Relaxed structures from a DFT study of the etch step (*N)2SiF2 + HF(g) + NH3(g) → (*N)SiF3 + *NH + NH3(g) (HF breaking the Si-N back bond, with NH3 as the proton's relay; once the site has reacted with 1 HF) on β-Si3N4(10-10) with 4.5 NH2 and 4.5 NH per nm²

They can include metastable forms and reference structures, such as a clean host or a free molecule. Learned potentials proposed many of the starting structures, and made any amorphous part.

A slab (F3H33N54Si36), relaxed in r2SCAN+rVV10 with the first 48 atoms held:
126
Lattice="11.5584 0 0 -1.5723 11.451 0 0 0 25" pbc="T T F"
H 10.96 0.42 6
H 8.77 2.33 6
H 6.58 4.23 6
H 4.39 6.14 6
H 2.2 8.05 6
H 0.01 9.96 6
H 4.84 0.96 7.16
H 2.65 2.87 7.16
H 0.46 4.78 7.16
H 9.83 6.69 7.16
H 7.64 8.6 7.16
H 5.45 10.5 7.16
Si 10.87 0.32 7.48
Si 8.68 2.23 7.48
Si 6.49 4.13 7.48
Si 4.31 6.04 7.48
Si 2.12 7.95 7.48
Si -0.07 9.86 7.48
N 5.23 0.48 7.96
N 9.25 0.66 7.98
N 3.04 2.39 7.96
N 7.06 2.57 7.98
N 0.86 4.29 7.96
N 4.87 4.48 7.98
N 10.23 6.2 7.96
N 2.68 6.39 7.98
N 8.04 8.11 7.96
N 0.49 8.3 7.98
N 5.85 10.02 7.96
N 9.86 10.21 7.98
N 0.35 1.51 8.18
N 9.72 3.42 8.18
N 7.54 5.33 8.18
N 5.35 7.24 8.18
N 3.16 9.15 8.18
N 0.97 11.05 8.18
Si 2 1.19 8.63
Si -0.19 3.1 8.63
Si 9.18 5 8.63
Si 6.99 6.91 8.63
Si 4.8 8.82 8.63
Si 2.61 10.73 8.63
Si 6.14 1.52 9
Si 3.95 3.42 9
Si 1.76 5.33 9
Si -0.43 7.24 9
Si 8.94 9.15 9
Si 6.75 11.06 9
N 7.259 0.604 9.945
N 5.069 2.51 9.947
N 2.878 4.416 9.946
N 0.69 6.317 9.927
N 10.039 8.228 9.935
N 7.868 10.143 9.948
N 2.103 1.253 10.364
N -0.069 3.179 10.371
N 9.299 5.093 10.368
N 7.099 7.002 10.369
N 4.906 8.906 10.367
N 2.733 10.823 10.362
Si 3.272 0.402 11.315
Si 1.06 2.266 11.33
Si 10.423 4.182 11.321
Si 8.228 6.091 11.322
Si 6.048 8.01 11.332
Si 3.897 9.945 11.317
Si 0.813 6.446 11.646
H 0.828 8.706 11.58
Si 7.421 0.775 11.666
Si 5.219 2.677 11.67
Si 3.018 4.569 11.668
Si 10.159 8.361 11.656
Si 8.026 10.305 11.669
N 0.24 8.015 12.044
N 9.063 0.438 12.135
N 6.862 2.354 12.121
N 4.655 4.256 12.142
N 2.46 6.166 12.112
N 9.678 9.96 12.128
N 4.172 1.484 12.277
N 1.961 3.367 12.311
N -0.211 5.25 12.329
N 9.155 7.148 12.311
N 6.993 9.083 12.277
N 4.811 11.023 12.269
N 0.197 1.23 12.424
N 9.548 3.162 12.412
N 7.344 5.077 12.412
N 5.142 7.005 12.433
N 3.029 8.979 12.506
N 0.871 10.851 12.496
Si 10.121 1.595 12.889
Si 7.913 3.497 12.871
Si 5.71 5.415 12.88
Si 3.49 7.337 12.871
Si -0.814 11.101 12.884
H 0.313 4.678 12.984
H 2.276 2.934 13.177
H 9.493 6.715 13.16
H 4.002 1.444 13.276
H 7.076 8.845 13.254
H 4.721 10.931 13.27
Si 1.907 9.874 13.462
F 1.134 8.962 14.512
F 2.75 10.8 14.456
N 10.102 1.52 14.617
N 7.83 3.22 14.572
N 5.631 5.15 14.585
N 3.316 7.038 14.569
N -1.003 10.906 14.591
F 2.529 1.826 14.849
H 6.91 3.429 14.949
H 2.355 7.04 14.887
H -1.03 9.95 14.915
H 10.551 0.669 14.954
H 9.174 1.647 15.007
H 4.717 5.377 14.964
H 8.519 3.728 15.113
H 6.327 5.661 15.116
H -0.316 11.425 15.13
H 1.772 2.455 15.221
H 0.726 4.174 15.226
H 3.844 7.648 15.182
H -0.162 2.758 15.3
N 0.693 3.248 15.635
H 0.638 3.356 16.641

A slab (F3H30N53Si36), relaxed in r2SCAN+rVV10 with the first 48 atoms held:
122
Lattice="11.5584 0 0 -1.5723 11.451 0 0 0 25" pbc="T T F"
H 10.96 0.42 6
H 8.77 2.33 6
H 6.58 4.23 6
H 4.39 6.14 6
H 2.2 8.05 6
H 0.01 9.96 6
H 4.84 0.96 7.16
H 2.65 2.87 7.16
H 0.46 4.78 7.16
H 9.83 6.69 7.16
H 7.64 8.6 7.16
H 5.45 10.5 7.16
Si 10.87 0.32 7.48
Si 8.68 2.23 7.48
Si 6.49 4.13 7.48
Si 4.31 6.04 7.48
Si 2.12 7.95 7.48
Si -0.07 9.86 7.48
N 5.23 0.48 7.96
N 9.25 0.66 7.98
N 3.04 2.39 7.96
N 7.06 2.57 7.98
N 0.86 4.29 7.96
N 4.87 4.48 7.98
N 10.23 6.2 7.96
N 2.68 6.39 7.98
N 8.04 8.11 7.96
N 0.49 8.3 7.98
N 5.85 10.02 7.96
N 9.86 10.21 7.98
N 0.35 1.51 8.18
N 9.72 3.42 8.18
N 7.54 5.33 8.18
N 5.35 7.24 8.18
N 3.16 9.15 8.18
N 0.97 11.05 8.18
Si 2 1.19 8.63
Si -0.19 3.1 8.63
Si 9.18 5 8.63
Si 6.99 6.91 8.63
Si 4.8 8.82 8.63
Si 2.61 10.73 8.63
Si 6.14 1.52 9
Si 3.95 3.42 9
Si 1.76 5.33 9
Si -0.43 7.24 9
Si 8.94 9.15 9
Si 6.75 11.06 9
N 7.257 0.606 9.943
N 5.074 2.519 9.933
N 2.872 4.407 9.943
N 0.69 6.324 9.943
N 10.049 8.23 9.937
N 7.857 10.142 9.943
N 2.114 1.239 10.379
N -0.06 3.188 10.362
N 9.301 5.089 10.367
N 7.105 6.994 10.368
N 4.92 8.897 10.357
N 2.704 10.798 10.378
Si 1.069 2.281 11.314
Si 10.434 4.185 11.318
Si 8.232 6.086 11.322
Si 6.036 7.985 11.33
Si 3.893 9.924 11.312
Si 3.288 0.396 11.367
Si 5.236 2.69 11.646
Si 7.397 0.772 11.662
Si 3.022 4.561 11.664
Si 0.828 6.465 11.671
Si 10.18 8.35 11.656
Si 7.981 10.288 11.656
N 6.87 2.36 12.108
N 4.665 4.254 12.117
N 2.472 6.143 12.117
H 0.908 8.757 12.087
N 9.647 9.957 12.067
N 9.029 0.42 12.156
N 0.226 8.004 12.167
N 4.216 1.498 12.279
N 1.977 3.351 12.309
N -0.214 5.257 12.311
N 9.147 7.158 12.313
N 6.968 9.07 12.285
N 4.79 11.026 12.26
N 0.14 1.266 12.383
N 9.554 3.166 12.415
N 7.364 5.066 12.424
N 5.174 6.955 12.432
N 3.147 8.89 12.459
N 0.818 11.031 12.648
Si -0.889 11.138 12.727
Si 10.081 1.587 12.868
Si 7.92 3.49 12.875
Si 5.727 5.384 12.88
Si 3.529 7.286 12.874
H 0.155 4.797 13.133
H 9.544 6.688 13.118
H 4.479 1.161 13.195
H 2.313 2.921 13.163
H 7.128 8.774 13.237
H 4.828 10.814 13.246
H 2.849 9.397 13.283
Si 1.125 10.977 14.39
F 2.774 11.064 14.354
N -0.811 10.825 14.494
N 10.117 1.315 14.585
N 7.836 3.167 14.568
N 5.621 5.099 14.581
N 3.311 7.054 14.574
H -1.115 9.89 14.744
H 6.914 3.358 14.949
H 2.343 7.055 14.87
H 0.2 0.038 15.026
H 9.192 1.375 14.998
H 4.706 5.341 14.951
H 10.694 1.998 15.067
H 8.518 3.657 15.133
H 6.316 5.592 15.129
F 2.581 0.899 15.229
H 3.819 7.689 15.179
F 1.201 9.552 15.152

A slab (F3H30N53Si36), relaxed in r2SCAN+rVV10 with the first 48 atoms held:
122
Lattice="11.5584 0 0 -1.5723 11.451 0 0 0 25" pbc="T T F"
H 10.96 0.42 6
H 8.77 2.33 6
H 6.58 4.23 6
H 4.39 6.14 6
H 2.2 8.05 6
H 0.01 9.96 6
H 4.84 0.96 7.16
H 2.65 2.87 7.16
H 0.46 4.78 7.16
H 9.83 6.69 7.16
H 7.64 8.6 7.16
H 5.45 10.5 7.16
Si 10.87 0.32 7.48
Si 8.68 2.23 7.48
Si 6.49 4.13 7.48
Si 4.31 6.04 7.48
Si 2.12 7.95 7.48
Si -0.07 9.86 7.48
N 5.23 0.48 7.96
N 9.25 0.66 7.98
N 3.04 2.39 7.96
N 7.06 2.57 7.98
N 0.86 4.29 7.96
N 4.87 4.48 7.98
N 10.23 6.2 7.96
N 2.68 6.39 7.98
N 8.04 8.11 7.96
N 0.49 8.3 7.98
N 5.85 10.02 7.96
N 9.86 10.21 7.98
N 0.35 1.51 8.18
N 9.72 3.42 8.18
N 7.54 5.33 8.18
N 5.35 7.24 8.18
N 3.16 9.15 8.18
N 0.97 11.05 8.18
Si 2 1.19 8.63
Si -0.19 3.1 8.63
Si 9.18 5 8.63
Si 6.99 6.91 8.63
Si 4.8 8.82 8.63
Si 2.61 10.73 8.63
Si 6.14 1.52 9
Si 3.95 3.42 9
Si 1.76 5.33 9
Si -0.43 7.24 9
Si 8.94 9.15 9
Si 6.75 11.06 9
N 7.261 0.617 9.934
N 5.069 2.513 9.941
N 2.878 4.414 9.939
N 0.688 6.319 9.943
N 7.854 10.134 9.949
N 10.05 8.234 9.951
N 2.12 1.277 10.354
N -0.068 3.172 10.365
N 9.3 5.079 10.362
N 7.118 6.997 10.357
N 4.887 8.881 10.378
N 2.741 10.789 10.378
Si 3.266 0.392 11.302
Si 1.048 2.251 11.329
Si 10.427 4.166 11.318
Si 8.238 6.079 11.314
Si 6.058 7.992 11.31
Si 3.9 9.941 11.366
Si 7.421 0.788 11.647
Si 5.22 2.649 11.662
Si 3.007 4.533 11.653
Si 0.801 6.459 11.667
Si 10.167 8.364 11.683
Si 7.99 10.292 11.671
N 9.04 0.433 12.125
N 6.86 2.357 12.129
N 4.64 4.216 12.139
N 2.466 6.14 12.097
H 0.858 8.781 12.069
N 0.221 7.993 12.174
N 9.62 9.95 12.151
N 4.196 1.446 12.284
N 1.968 3.338 12.302
N -0.219 5.245 12.293
N 9.128 7.156 12.304
N 6.943 9.081 12.295
N 4.832 11.039 12.276
N 0.159 1.235 12.421
N 9.551 3.154 12.417
N 7.356 5.055 12.401
N 5.192 6.916 12.371
N 0.758 10.918 12.396
Si 3.563 7.27 12.739
N 3.231 8.945 12.659
Si 5.725 5.354 12.847
Si 10.098 1.576 12.892
Si 7.927 3.493 12.886
Si -0.863 11.098 12.87
H 4.475 1.023 13.16
H 2.305 2.903 13.151
H -0.014 4.894 13.218
H 9.381 6.783 13.208
H 7.158 8.736 13.22
H 1.307 10.595 13.181
H 5.125 10.689 13.177
Si 3.154 9.261 14.395
F 2.88 10.886 14.358
N 3.4 7.309 14.524
N 10.054 1.381 14.607
N 7.896 3.34 14.599
N 5.547 5.204 14.567
N -0.882 10.823 14.577
H 4.961 4.442 14.88
H 2.588 6.839 14.907
H -1.364 9.995 14.895
H 10.861 0.867 14.957
H 9.22 0.956 14.988
H 7.114 2.883 15.044
H 8.766 3.025 15.013
H 4.234 6.941 14.985
H 6.42 5.162 15.078
H -0.006 10.902 15.075
F 1.774 9.032 15.206
F 4.549 9.442 15.182

A slab (F3H30N53Si36), relaxed in r2SCAN+rVV10 with the first 48 atoms held:
122
Lattice="11.5584 0 0 -1.5723 11.451 0 0 0 25" pbc="T T F"
H 10.96 0.42 6
H 8.77 2.33 6
H 6.58 4.23 6
H 4.39 6.14 6
H 2.2 8.05 6
H 0.01 9.96 6
H 4.84 0.96 7.16
H 2.65 2.87 7.16
H 0.46 4.78 7.16
H 9.83 6.69 7.16
H 7.64 8.6 7.16
H 5.45 10.5 7.16
Si 10.87 0.32 7.48
Si 8.68 2.23 7.48
Si 6.49 4.13 7.48
Si 4.31 6.04 7.48
Si 2.12 7.95 7.48
Si -0.07 9.86 7.48
N 5.23 0.48 7.96
N 9.25 0.66 7.98
N 3.04 2.39 7.96
N 7.06 2.57 7.98
N 0.86 4.29 7.96
N 4.87 4.48 7.98
N 10.23 6.2 7.96
N 2.68 6.39 7.98
N 8.04 8.11 7.96
N 0.49 8.3 7.98
N 5.85 10.02 7.96
N 9.86 10.21 7.98
N 0.35 1.51 8.18
N 9.72 3.42 8.18
N 7.54 5.33 8.18
N 5.35 7.24 8.18
N 3.16 9.15 8.18
N 0.97 11.05 8.18
Si 2 1.19 8.63
Si -0.19 3.1 8.63
Si 9.18 5 8.63
Si 6.99 6.91 8.63
Si 4.8 8.82 8.63
Si 2.61 10.73 8.63
Si 6.14 1.52 9
Si 3.95 3.42 9
Si 1.76 5.33 9
Si -0.43 7.24 9
Si 8.94 9.15 9
Si 6.75 11.06 9
N 7.257 0.606 9.942
N 5.074 2.519 9.933
N 2.871 4.406 9.944
N 0.689 6.324 9.944
N 10.049 8.229 9.937
N 7.858 10.142 9.943
N 2.116 1.239 10.379
N -0.059 3.188 10.362
N 9.302 5.089 10.366
N 7.105 6.992 10.367
N 4.921 8.895 10.357
N 2.706 10.797 10.379
Si 1.07 2.279 11.314
Si 10.435 4.184 11.316
Si 8.231 6.084 11.321
Si 6.036 7.982 11.331
Si 3.894 9.921 11.312
Si 3.288 0.393 11.368
Si 5.235 2.688 11.647
Si 7.397 0.771 11.662
Si 3.022 4.559 11.665
Si 0.829 6.464 11.671
Si 10.18 8.349 11.657
Si 7.98 10.286 11.657
N 6.869 2.358 12.11
N 4.664 4.251 12.119
N 2.473 6.142 12.117
H 0.906 8.757 12.092
N 9.645 9.954 12.07
N 9.028 0.419 12.156
N 0.225 8.002 12.168
N 4.218 1.493 12.28
N 1.978 3.347 12.309
N -0.215 5.256 12.308
N 9.144 7.157 12.313
N 6.966 9.068 12.288
N 4.793 11.023 12.261
N 0.139 1.264 12.38
N 9.554 3.165 12.412
N 7.364 5.064 12.423
N 5.174 6.952 12.433
N 3.15 8.888 12.462
N 0.817 11.027 12.647
Si -0.89 11.136 12.728
Si 10.081 1.586 12.867
Si 7.92 3.489 12.874
Si 5.727 5.382 12.88
Si 3.529 7.283 12.875
H 0.141 4.805 13.142
H 9.539 6.689 13.119
H 4.496 1.144 13.188
H 2.312 2.918 13.164
H 7.178 8.732 13.217
H 4.881 10.773 13.234
H 2.86 9.398 13.287
Si 1.125 10.972 14.39
F 2.772 11.054 14.354
N -0.812 10.826 14.494
N 10.119 1.318 14.583
N 7.839 3.165 14.567
N 5.625 5.097 14.582
N 3.303 7.045 14.573
H -1.121 9.893 14.746
H 6.916 3.355 14.948
H 2.332 7.011 14.857
H 0.204 0.043 15.027
H 9.195 1.388 14.999
H 4.711 5.338 14.954
H 10.704 1.997 15.061
H 8.52 3.66 15.13
H 6.32 5.595 15.126
F 2.583 0.893 15.23
H 3.782 7.693 15.186
F 1.196 9.547 15.154

A slab (F3H30N53Si36), relaxed in r2SCAN+rVV10 with the first 48 atoms held:
122
Lattice="11.5584 0 0 -1.5723 11.451 0 0 0 25" pbc="T T F"
H 10.96 0.42 6
H 8.77 2.33 6
H 6.58 4.23 6
H 4.39 6.14 6
H 2.2 8.05 6
H 0.01 9.96 6
H 4.84 0.96 7.16
H 2.65 2.87 7.16
H 0.46 4.78 7.16
H 9.83 6.69 7.16
H 7.64 8.6 7.16
H 5.45 10.5 7.16
Si 10.87 0.32 7.48
Si 8.68 2.23 7.48
Si 6.49 4.13 7.48
Si 4.31 6.04 7.48
Si 2.12 7.95 7.48
Si -0.07 9.86 7.48
N 5.23 0.48 7.96
N 9.25 0.66 7.98
N 3.04 2.39 7.96
N 7.06 2.57 7.98
N 0.86 4.29 7.96
N 4.87 4.48 7.98
N 10.23 6.2 7.96
N 2.68 6.39 7.98
N 8.04 8.11 7.96
N 0.49 8.3 7.98
N 5.85 10.02 7.96
N 9.86 10.21 7.98
N 0.35 1.51 8.18
N 9.72 3.42 8.18
N 7.54 5.33 8.18
N 5.35 7.24 8.18
N 3.16 9.15 8.18
N 0.97 11.05 8.18
Si 2 1.19 8.63
Si -0.19 3.1 8.63
Si 9.18 5 8.63
Si 6.99 6.91 8.63
Si 4.8 8.82 8.63
Si 2.61 10.73 8.63
Si 6.14 1.52 9
Si 3.95 3.42 9
Si 1.76 5.33 9
Si -0.43 7.24 9
Si 8.94 9.15 9
Si 6.75 11.06 9
N 7.261 0.617 9.934
N 5.069 2.513 9.941
N 2.878 4.414 9.939
N 0.688 6.319 9.943
N 7.854 10.134 9.949
N 10.05 8.234 9.951
N 2.12 1.277 10.354
N -0.068 3.172 10.365
N 9.301 5.079 10.362
N 7.118 6.997 10.357
N 4.887 8.881 10.378
N 2.741 10.789 10.378
Si 3.266 0.392 11.302
Si 1.048 2.251 11.329
Si 10.427 4.166 11.318
Si 8.238 6.079 11.314
Si 6.058 7.992 11.31
Si 3.9 9.941 11.366
Si 7.421 0.788 11.647
Si 5.22 2.649 11.662
Si 3.007 4.533 11.653
Si 0.801 6.459 11.667
Si 10.167 8.364 11.683
Si 7.99 10.292 11.671
N 9.04 0.433 12.125
N 6.86 2.357 12.129
N 4.64 4.216 12.138
N 2.466 6.14 12.097
H 0.858 8.781 12.069
N 0.221 7.993 12.174
N 9.621 9.95 12.151
N 4.197 1.446 12.284
N 1.968 3.338 12.302
N -0.219 5.245 12.293
N 9.128 7.156 12.304
N 6.943 9.081 12.295
N 4.831 11.039 12.276
N 0.159 1.235 12.421
N 9.551 3.154 12.417
N 7.356 5.055 12.401
N 5.192 6.916 12.372
N 0.758 10.918 12.397
Si 3.563 7.269 12.739
N 3.231 8.945 12.659
Si 5.725 5.354 12.847
Si 10.098 1.576 12.892
Si 7.927 3.493 12.886
Si -0.862 11.098 12.87
H 4.476 1.023 13.16
H 2.305 2.903 13.151
H -0.013 4.893 13.218
H 9.381 6.783 13.208
H 7.157 8.737 13.22
H 1.308 10.597 13.182
H 5.124 10.689 13.177
Si 3.154 9.261 14.395
F 2.88 10.886 14.358
N 3.399 7.309 14.524
N 10.054 1.381 14.607
N 7.896 3.34 14.599
N 5.547 5.203 14.566
N -0.881 10.823 14.577
H 4.962 4.441 14.88
H 2.588 6.839 14.907
H -1.367 9.998 14.896
H 10.862 0.869 14.957
H 9.221 0.955 14.988
H 7.114 2.885 15.045
H 8.766 3.024 15.013
H 4.233 6.94 14.985
H 6.42 5.163 15.078
H -0.004 10.898 15.074
F 1.774 9.032 15.206
F 4.549 9.442 15.182

A slab (F3H30N53Si36), relaxed in r2SCAN+rVV10 with the first 48 atoms held:
122
Lattice="11.5584 0 0 -1.5723 11.451 0 0 0 25" pbc="T T F"
H 10.96 0.42 6
H 8.77 2.33 6
H 6.58 4.23 6
H 4.39 6.14 6
H 2.2 8.05 6
H 0.01 9.96 6
H 4.84 0.96 7.16
H 2.65 2.87 7.16
H 0.46 4.78 7.16
H 9.83 6.69 7.16
H 7.64 8.6 7.16
H 5.45 10.5 7.16
Si 10.87 0.32 7.48
Si 8.68 2.23 7.48
Si 6.49 4.13 7.48
Si 4.31 6.04 7.48
Si 2.12 7.95 7.48
Si -0.07 9.86 7.48
N 5.23 0.48 7.96
N 9.25 0.66 7.98
N 3.04 2.39 7.96
N 7.06 2.57 7.98
N 0.86 4.29 7.96
N 4.87 4.48 7.98
N 10.23 6.2 7.96
N 2.68 6.39 7.98
N 8.04 8.11 7.96
N 0.49 8.3 7.98
N 5.85 10.02 7.96
N 9.86 10.21 7.98
N 0.35 1.51 8.18
N 9.72 3.42 8.18
N 7.54 5.33 8.18
N 5.35 7.24 8.18
N 3.16 9.15 8.18
N 0.97 11.05 8.18
Si 2 1.19 8.63
Si -0.19 3.1 8.63
Si 9.18 5 8.63
Si 6.99 6.91 8.63
Si 4.8 8.82 8.63
Si 2.61 10.73 8.63
Si 6.14 1.52 9
Si 3.95 3.42 9
Si 1.76 5.33 9
Si -0.43 7.24 9
Si 8.94 9.15 9
Si 6.75 11.06 9
N 7.263 0.615 9.935
N 5.066 2.512 9.939
N 2.879 4.414 9.94
N 0.688 6.32 9.942
N 10.049 8.233 9.948
N 7.855 10.137 9.95
N 2.121 1.279 10.353
N -0.07 3.174 10.365
N 9.298 5.082 10.365
N 7.116 6.997 10.36
N 4.887 8.882 10.379
N 2.743 10.792 10.376
Si 3.263 0.389 11.299
Si 1.043 2.247 11.327
Si 10.423 4.167 11.319
Si 8.235 6.08 11.317
Si 6.058 7.997 11.313
Si 3.901 9.945 11.367
Si 7.43 0.782 11.65
Si 5.213 2.644 11.656
Si 3.006 4.532 11.654
Si 0.799 6.457 11.666
Si 10.163 8.361 11.679
Si 7.992 10.299 11.675
N 9.048 0.44 12.142
N 6.852 2.352 12.107
N 4.639 4.211 12.145
N 2.465 6.139 12.093
H 0.851 8.78 12.065
N 9.622 9.944 12.143
N 0.217 7.989 12.173
N 4.188 1.446 12.285
N 1.961 3.34 12.304
N -0.22 5.243 12.304
N 9.13 7.15 12.313
N 6.948 9.082 12.294
N 4.833 11.04 12.278
N 0.156 1.229 12.41
N 9.54 3.162 12.416
N 7.353 5.056 12.415
N 5.19 6.924 12.38
N 0.754 10.909 12.386
Si 3.555 7.275 12.738
N 3.225 8.95 12.657
Si 5.716 5.359 12.848
Si 10.105 1.596 12.922
Si 7.911 3.476 12.862
Si -0.868 11.098 12.856
H 2.301 2.9 13.149
H 4.474 1.017 13.156
H 0.081 4.819 13.171
H 9.474 6.716 13.159
H 7.161 8.742 13.221
H 1.295 10.606 13.185
H 5.107 10.705 13.191
Si 3.127 9.265 14.392
F 2.877 10.894 14.352
N 7.811 3.144 14.54
N 3.347 7.316 14.518
N 10.15 1.485 14.628
N 5.478 5.233 14.568
N -0.921 10.814 14.561
H -1.209 9.886 14.836
H 5.024 4.39 14.889
H 2.518 6.849 14.867
H 10.786 0.768 14.97
H 6.936 2.918 14.982
H 4.158 6.924 14.996
H 9.263 1.456 15.105
H 6.292 5.402 15.144
H -0.104 11.07 15.1
H 8.485 3.517 15.19
F 1.734 9.055 15.187
F 4.51 9.426 15.204

A slab (F3H30N53Si36), relaxed in r2SCAN+rVV10 with the first 48 atoms held:
122
Lattice="11.5584 0 0 -1.5723 11.451 0 0 0 25" pbc="T T F"
H 10.96 0.42 6
H 8.77 2.33 6
H 6.58 4.23 6
H 4.39 6.14 6
H 2.2 8.05 6
H 0.01 9.96 6
H 4.84 0.96 7.16
H 2.65 2.87 7.16
H 0.46 4.78 7.16
H 9.83 6.69 7.16
H 7.64 8.6 7.16
H 5.45 10.5 7.16
Si 10.87 0.32 7.48
Si 8.68 2.23 7.48
Si 6.49 4.13 7.48
Si 4.31 6.04 7.48
Si 2.12 7.95 7.48
Si -0.07 9.86 7.48
N 5.23 0.48 7.96
N 9.25 0.66 7.98
N 3.04 2.39 7.96
N 7.06 2.57 7.98
N 0.86 4.29 7.96
N 4.87 4.48 7.98
N 10.23 6.2 7.96
N 2.68 6.39 7.98
N 8.04 8.11 7.96
N 0.49 8.3 7.98
N 5.85 10.02 7.96
N 9.86 10.21 7.98
N 0.35 1.51 8.18
N 9.72 3.42 8.18
N 7.54 5.33 8.18
N 5.35 7.24 8.18
N 3.16 9.15 8.18
N 0.97 11.05 8.18
Si 2 1.19 8.63
Si -0.19 3.1 8.63
Si 9.18 5 8.63
Si 6.99 6.91 8.63
Si 4.8 8.82 8.63
Si 2.61 10.73 8.63
Si 6.14 1.52 9
Si 3.95 3.42 9
Si 1.76 5.33 9
Si -0.43 7.24 9
Si 8.94 9.15 9
Si 6.75 11.06 9
N 7.258 0.605 9.944
N 5.075 2.519 9.933
N 2.873 4.407 9.943
N 0.689 6.324 9.943
N 10.049 8.229 9.937
N 7.858 10.141 9.943
N 2.114 1.241 10.379
N -0.06 3.189 10.361
N 9.3 5.09 10.366
N 7.105 6.996 10.367
N 4.917 8.898 10.356
N 2.703 10.799 10.378
Si 1.07 2.284 11.314
Si 10.435 4.188 11.317
Si 8.234 6.089 11.321
Si 6.037 7.988 11.329
Si 3.893 9.926 11.313
Si 3.289 0.399 11.366
Si 5.238 2.693 11.646
Si 7.399 0.774 11.663
Si 3.024 4.562 11.664
Si 0.83 6.466 11.67
Si 10.184 8.353 11.656
Si 7.984 10.291 11.656
N 6.872 2.363 12.109
N 4.668 4.258 12.117
N 2.474 6.145 12.115
H 0.913 8.759 12.086
N 9.651 9.961 12.065
N 9.031 0.423 12.156
N 0.23 8.007 12.166
N 4.217 1.502 12.277
N 1.979 3.352 12.308
N -0.212 5.258 12.307
N 9.15 7.161 12.305
N 6.967 9.075 12.28
N 4.788 11.031 12.26
N 0.141 1.269 12.384
N 9.556 3.17 12.415
N 7.366 5.071 12.426
N 5.175 6.961 12.435
N 3.148 8.893 12.461
N 0.821 11.036 12.649
Si -0.887 11.142 12.727
Si 10.083 1.59 12.868
Si 7.922 3.494 12.875
Si 5.729 5.39 12.882
Si 3.528 7.288 12.874
H 0.135 4.814 13.146
H 4.464 1.178 13.202
H 2.308 2.926 13.166
H 9.492 6.728 13.152
H 7.042 8.842 13.259
H 2.841 9.397 13.284
H 4.778 10.857 13.254
Si 1.126 10.986 14.391
F 2.776 11.075 14.357
N -0.81 10.831 14.495
N 10.12 1.321 14.586
N 7.838 3.171 14.569
N 5.625 5.106 14.583
N 3.299 7.048 14.572
H -1.115 9.897 14.745
H 6.915 3.361 14.95
H 2.327 6.992 14.85
H 0.2 0.045 15.026
H 9.198 1.397 15.002
H 4.713 5.36 14.955
H 10.709 2 15.061
H 8.519 3.665 15.132
H 6.326 5.596 15.126
F 2.58 0.912 15.224
H 3.76 7.706 15.188
F 1.205 9.562 15.157

A slab (F3H30N53Si36), relaxed in r2SCAN+rVV10 with the first 48 atoms held:
122
Lattice="11.5584 0 0 -1.5723 11.451 0 0 0 25" pbc="T T F"
H 10.96 0.42 6
H 8.77 2.33 6
H 6.58 4.23 6
H 4.39 6.14 6
H 2.2 8.05 6
H 0.01 9.96 6
H 4.84 0.96 7.16
H 2.65 2.87 7.16
H 0.46 4.78 7.16
H 9.83 6.69 7.16
H 7.64 8.6 7.16
H 5.45 10.5 7.16
Si 10.87 0.32 7.48
Si 8.68 2.23 7.48
Si 6.49 4.13 7.48
Si 4.31 6.04 7.48
Si 2.12 7.95 7.48
Si -0.07 9.86 7.48
N 5.23 0.48 7.96
N 9.25 0.66 7.98
N 3.04 2.39 7.96
N 7.06 2.57 7.98
N 0.86 4.29 7.96
N 4.87 4.48 7.98
N 10.23 6.2 7.96
N 2.68 6.39 7.98
N 8.04 8.11 7.96
N 0.49 8.3 7.98
N 5.85 10.02 7.96
N 9.86 10.21 7.98
N 0.35 1.51 8.18
N 9.72 3.42 8.18
N 7.54 5.33 8.18
N 5.35 7.24 8.18
N 3.16 9.15 8.18
N 0.97 11.05 8.18
Si 2 1.19 8.63
Si -0.19 3.1 8.63
Si 9.18 5 8.63
Si 6.99 6.91 8.63
Si 4.8 8.82 8.63
Si 2.61 10.73 8.63
Si 6.14 1.52 9
Si 3.95 3.42 9
Si 1.76 5.33 9
Si -0.43 7.24 9
Si 8.94 9.15 9
Si 6.75 11.06 9
N 7.268 0.613 9.935
N 5.068 2.508 9.94
N 2.882 4.407 9.94
N 0.691 6.314 9.939
N 10.057 8.23 9.946
N 7.861 10.134 9.951
N 2.099 1.294 10.352
N -0.093 3.192 10.366
N 9.277 5.104 10.366
N 7.092 7.019 10.362
N 4.868 8.908 10.381
N 2.712 10.802 10.373
Si 3.25 0.411 11.3
Si 1.034 2.269 11.329
Si 10.413 4.19 11.323
Si 8.226 6.106 11.318
Si 6.047 8.025 11.316
Si 3.884 9.973 11.365
Si 7.435 0.796 11.648
Si 5.219 2.662 11.654
Si 3.01 4.544 11.653
Si 0.802 6.464 11.66
Si 10.179 8.378 11.675
Si 7.999 10.313 11.676
N 9.058 0.456 12.136
N 6.859 2.368 12.108
N 4.65 4.232 12.14
N 2.472 6.154 12.078
H 0.882 8.783 12.059
N 9.637 9.96 12.135
N 0.235 8.003 12.165
N 4.198 1.459 12.258
N 1.965 3.356 12.28
N -0.215 5.256 12.296
N 9.146 7.164 12.306
N 6.96 9.09 12.306
N 4.833 11.058 12.27
N 0.145 1.263 12.424
N 9.523 3.197 12.429
N 7.34 5.097 12.429
N 5.173 6.962 12.391
N 0.75 10.958 12.416
Si 3.535 7.303 12.733
N 3.205 8.981 12.659
Si 10.093 1.628 12.93
Si 7.895 3.51 12.867
Si 5.7 5.394 12.853
Si -0.879 11.129 12.866
H -0.616 5.443 13.204
H 8.693 7.397 13.178
H 6.531 9.299 13.199
H 1.292 10.633 13.204
H 4.526 11.211 13.22
H 4.07 1.363 13.254
H 1.704 3.398 13.255
Si 3.135 9.28 14.4
F 2.957 10.925 14.36
N 7.76 3.18 14.549
N 3.289 7.339 14.511
N 10.125 1.534 14.636
N 5.43 5.281 14.571
N -0.974 10.836 14.568
H 2.435 6.895 14.829
H -1.175 9.88 14.825
H 6.87 2.927 14.944
H 5.035 4.411 14.897
H 10.687 0.767 14.992
H 4.076 6.912 15.002
H 9.235 1.605 15.104
H -0.208 11.166 15.139
H 8.338 3.665 15.219
H 6.215 5.52 15.163
F 1.735 9.134 15.195
F 4.523 9.389 15.213
